Relaxed structures: F-43m ScPtSb(110) on Fd-3m Si(100)

3 cells of ScPtSb(110) on 6 of Si(100), with [1-1-2] along [011]; the film is strained by +4.9% and −1.1% in the plane and −1.2% along its normal. The learned potential PET-MAD placed the film on the substrate, for up to three pairs of terminations. DFT then relaxed up to 6 Å on each side of the interface, with the rest of the substrate held and the rest of the film rigid, and the same atoms of each slab alone.

The interface (12 H, 30 Pt, 30 Sb, 30 Sc and 102 Si atoms), relaxed in r2SCAN+rVV10:
204
Lattice="7.6806 0 0 0 11.5209 0 0 0 60.48" pbc="T T F"
H 1.923 1.66 7.687
H 5.763 1.66 7.687
H 1.923 5.5 7.687
H 5.763 5.5 7.687
H 1.923 9.34 7.687
H 5.763 9.34 7.687
H 1.915 3.691 8.837
H 5.755 3.691 8.837
H 1.915 7.531 8.837
H 5.755 7.531 8.837
H 1.915 11.371 8.837
H 5.755 11.371 8.837
Si 1.92 2.223 9.061
Si 5.76 2.223 9.061
Si 1.92 6.063 9.061
Si 5.76 6.063 9.061
Si 1.92 9.904 9.061
Si 5.76 9.904 9.061
Si 3.839 1.896 10.352
Si 7.679 1.896 10.352
Si 3.839 5.736 10.352
Si 7.679 5.736 10.352
Si 3.839 9.576 10.352
Si 7.679 9.576 10.352
Si 0 3.818 11.708
Si 3.841 3.818 11.708
Si 0 7.658 11.708
Si 3.841 7.658 11.708
Si 0 11.498 11.708
Si 3.841 11.498 11.708
Si 1.92 0.002 13.064
Si 5.76 0.002 13.064
Si 1.92 3.842 13.064
Si 5.76 3.842 13.064
Si 1.92 7.683 13.064
Si 5.76 7.683 13.064
Si 1.92 1.92 14.419
Si 5.76 1.92 14.419
Si 1.92 5.76 14.419
Si 5.76 5.76 14.419
Si 1.92 9.601 14.419
Si 5.76 9.601 14.419
Si 0 1.92 15.777
Si 3.84 1.92 15.777
Si 0 5.76 15.777
Si 3.84 5.76 15.777
Si 0 9.601 15.777
Si 3.84 9.601 15.777
Si 0 0 17.134
Si 3.84 0 17.134
Si 0 3.84 17.134
Si 3.84 3.84 17.134
Si 0 7.681 17.134
Si 3.84 7.681 17.134
Si 1.92 0 18.492
Si 5.76 0 18.492
Si 1.92 3.84 18.492
Si 5.76 3.84 18.492
Si 1.92 7.681 18.492
Si 5.76 7.681 18.492
Si 1.92 1.92 19.85
Si 5.76 1.92 19.85
Si 1.92 5.76 19.85
Si 5.76 5.76 19.85
Si 1.92 9.601 19.85
Si 5.76 9.601 19.85
Si 0 1.92 21.208
Si 3.84 1.92 21.208
Si 0 5.76 21.208
Si 3.84 5.76 21.208
Si 0 9.601 21.208
Si 3.84 9.601 21.208
Si 0 0 22.566
Si 3.84 0 22.566
Si 0 3.84 22.566
Si 3.84 3.84 22.566
Si 0 7.681 22.566
Si 3.84 7.681 22.566
Si 1.92 0 23.923
Si 5.76 0 23.923
Si 1.92 3.84 23.923
Si 5.76 3.84 23.923
Si 1.92 7.681 23.923
Si 5.76 7.681 23.923
Si 1.92 1.92 25.281
Si 5.76 1.92 25.281
Si 1.92 5.76 25.281
Si 5.76 5.76 25.281
Si 1.92 9.601 25.281
Si 5.76 9.601 25.281
Si 3.845 5.743 26.582
Si 3.849 9.558 26.625
Si 7.668 1.849 26.654
Si 3.858 1.962 26.651
Si 7.668 5.766 26.69
Si 7.677 9.658 26.659
Si 3.846 11.507 27.903
Si 7.657 3.758 27.981
Si 3.915 3.918 28.018
Si 3.875 7.596 27.961
Si 0.001 7.76 28.012
Si 7.629 11.515 28.152
Si 1.932 3.823 29.259
Si 1.971 7.687 29.325
Si 2.004 11.473 29.337
Si 5.758 7.623 29.38
Si 5.818 3.849 29.464
Si 5.597 11.482 29.468
Si 2.577 1.946 30.481
Si 1.507 5.711 30.538
Si 4.985 1.92 30.649
Si 4.874 9.51 30.602
Si 6.604 5.789 30.704
Si 2.279 9.569 30.723
Sb 0.772 1.411 32.628
Pt 3.498 2.341 32.671
Sc 6.085 3.481 32.662
Sb 3.364 5.254 32.711
Sc 0.826 7.247 32.726
Pt 1.037 10.032 32.767
Sc 3.51 11.092 32.752
Pt 5.962 6.261 32.912
Sb 6.098 9.098 32.864
Sb 4.751 1.481 34.945
Pt 7.292 2.479 34.948
Sc 2.159 3.401 34.889
Pt 2.118 6.28 34.938
Sc 7.334 11.135 34.931
Sb 7.252 5.281 35.005
Sc 4.66 7.296 35.017
Sb 2.176 9.123 34.983
Pt 4.73 10.182 34.968
Pt 3.434 2.455 37.145
Sb 0.877 1.461 37.157
Sc 5.992 3.44 37.163
Sb 3.416 5.285 37.154
Pt 5.982 6.298 37.191
Sc 0.866 7.279 37.167
Sb 6.003 9.149 37.17
Pt 0.883 10.141 37.164
Sc 3.436 11.131 37.164
Sb 4.715 1.457 39.37
Pt 7.273 2.463 39.371
Sc 2.151 3.439 39.37
Sb 7.276 5.297 39.37
Pt 2.152 6.303 39.371
Sc 4.712 7.279 39.37
Sb 2.155 9.138 39.37
Pt 4.712 10.144 39.371
Sc 7.272 11.12 39.37
Sb 0.875 1.457 41.584
Pt 3.432 2.463 41.585
Sc 5.992 3.439 41.584
Sb 3.435 5.297 41.584
Pt 5.993 6.303 41.585
Sc 0.871 7.279 41.584
Sb 5.995 9.138 41.584
Pt 0.872 10.144 41.585
Sc 3.431 11.12 41.584
Sb 4.715 1.457 43.798
Pt 7.273 2.463 43.799
Sc 2.151 3.439 43.798
Sb 7.276 5.297 43.798
Pt 2.152 6.303 43.799
Sc 4.712 7.279 43.798
Sb 2.155 9.138 43.798
Pt 4.712 10.144 43.799
Sc 7.272 11.12 43.798
Sb 0.875 1.457 46.012
Pt 3.432 2.463 46.014
Sc 5.992 3.439 46.013
Sb 3.435 5.297 46.012
Pt 5.993 6.303 46.014
Sc 0.871 7.279 46.013
Sb 5.995 9.138 46.012
Pt 0.872 10.144 46.014
Sc 3.431 11.12 46.013
Sb 4.715 1.457 48.226
Pt 7.273 2.463 48.228
Sc 2.151 3.439 48.227
Sb 7.276 5.297 48.226
Pt 2.152 6.303 48.228
Sc 4.712 7.279 48.227
Sb 2.155 9.138 48.226
Pt 4.712 10.144 48.228
Sc 7.272 11.12 48.227
Sb 0.879 1.446 50.431
Pt 3.413 2.476 50.435
Sb 3.439 5.286 50.431
Pt 5.973 6.316 50.435
Sb 6 9.126 50.431
Pt 0.853 10.157 50.435
Sc 5.976 3.464 50.454
Sc 0.855 7.304 50.454
Sc 3.416 11.144 50.454
Pt 7.189 2.495 52.462
Sc 2.058 3.489 52.53
Pt 2.069 6.335 52.462
Sc 4.618 7.329 52.53
Pt 4.629 10.176 52.462
Sc 7.178 11.169 52.53
Sb 4.607 1.477 52.824
Sb 7.167 5.317 52.824
Sb 2.047 9.158 52.824

The strained slab of F-43m ScPtSb(110) alone (30 Pt, 30 Sb and 30 Sc atoms), relaxed in r2SCAN+rVV10:
90
Lattice="7.6806 0 0 0 11.5209 0 0 0 33.6" pbc="T T F"
Sb 0.773 1.456 6.689
Sb 3.333 5.296 6.689
Sb 5.894 9.136 6.689
Sc 5.907 3.441 6.971
Sc 0.786 7.281 6.97
Sc 3.346 11.121 6.97
Pt 3.389 2.401 7.06
Pt 5.949 6.241 7.06
Pt 0.829 10.081 7.06
Sc 2.175 3.437 9.037
Sc 4.735 7.278 9.037
Sc 7.295 11.118 9.037
Sb 4.761 1.412 9.074
Pt 7.266 2.474 9.085
Sb 7.321 5.253 9.074
Pt 2.145 6.314 9.085
Sb 2.201 9.093 9.074
Pt 4.705 10.154 9.085
Sb 0.901 1.435 11.261
Pt 3.467 2.426 11.272
Sc 6.011 3.424 11.278
Sb 3.461 5.276 11.261
Pt 6.027 6.267 11.272
Sc 0.891 7.265 11.278
Sb 6.021 9.116 11.261
Pt 0.906 10.107 11.272
Sc 3.451 11.105 11.278
Sb 4.753 1.43 13.474
Pt 7.31 2.436 13.475
Sc 2.189 3.412 13.474
Sb 7.313 5.27 13.474
Pt 2.19 6.276 13.475
Sc 4.749 7.253 13.474
Sb 2.192 9.111 13.474
Pt 4.75 10.117 13.475
Sc 7.309 11.093 13.474
Sb 0.912 1.43 15.688
Pt 3.47 2.436 15.689
Sc 6.029 3.412 15.688
Sb 3.473 5.27 15.688
Pt 6.03 6.276 15.689
Sc 0.909 7.253 15.688
Sb 6.033 9.111 15.688
Pt 0.91 10.117 15.689
Sc 3.469 11.093 15.688
Sb 4.753 1.43 17.902
Pt 7.31 2.436 17.903
Sc 2.189 3.412 17.902
Sb 7.313 5.27 17.902
Pt 2.19 6.276 17.903
Sc 4.749 7.253 17.902
Sb 2.192 9.111 17.902
Pt 4.75 10.117 17.903
Sc 7.309 11.093 17.902
Sb 0.912 1.43 20.116
Pt 3.47 2.436 20.117
Sc 6.029 3.412 20.116
Sb 3.473 5.27 20.116
Pt 6.03 6.276 20.117
Sc 0.909 7.253 20.116
Sb 6.033 9.111 20.116
Pt 0.91 10.117 20.117
Sc 3.469 11.093 20.116
Sb 4.753 1.43 22.33
Pt 7.31 2.436 22.332
Sc 2.189 3.412 22.331
Sb 7.313 5.27 22.33
Pt 2.19 6.276 22.332
Sc 4.749 7.253 22.331
Sb 2.192 9.111 22.33
Pt 4.75 10.117 22.332
Sc 7.309 11.093 22.331
Sb 0.917 1.419 24.535
Pt 3.45 2.449 24.539
Sb 3.477 5.259 24.535
Pt 6.01 6.289 24.539
Sb 6.037 9.099 24.535
Pt 0.89 10.13 24.539
Sc 6.013 3.437 24.558
Sc 0.893 7.277 24.558
Sc 3.453 11.117 24.558
Pt 7.227 2.468 26.566
Sc 2.095 3.462 26.634
Pt 2.106 6.308 26.566
Sc 4.656 7.302 26.634
Pt 4.667 10.149 26.566
Sc 7.216 11.142 26.634
Sb 4.645 1.45 26.928
Sb 7.205 5.29 26.928
Sb 2.084 9.131 26.928
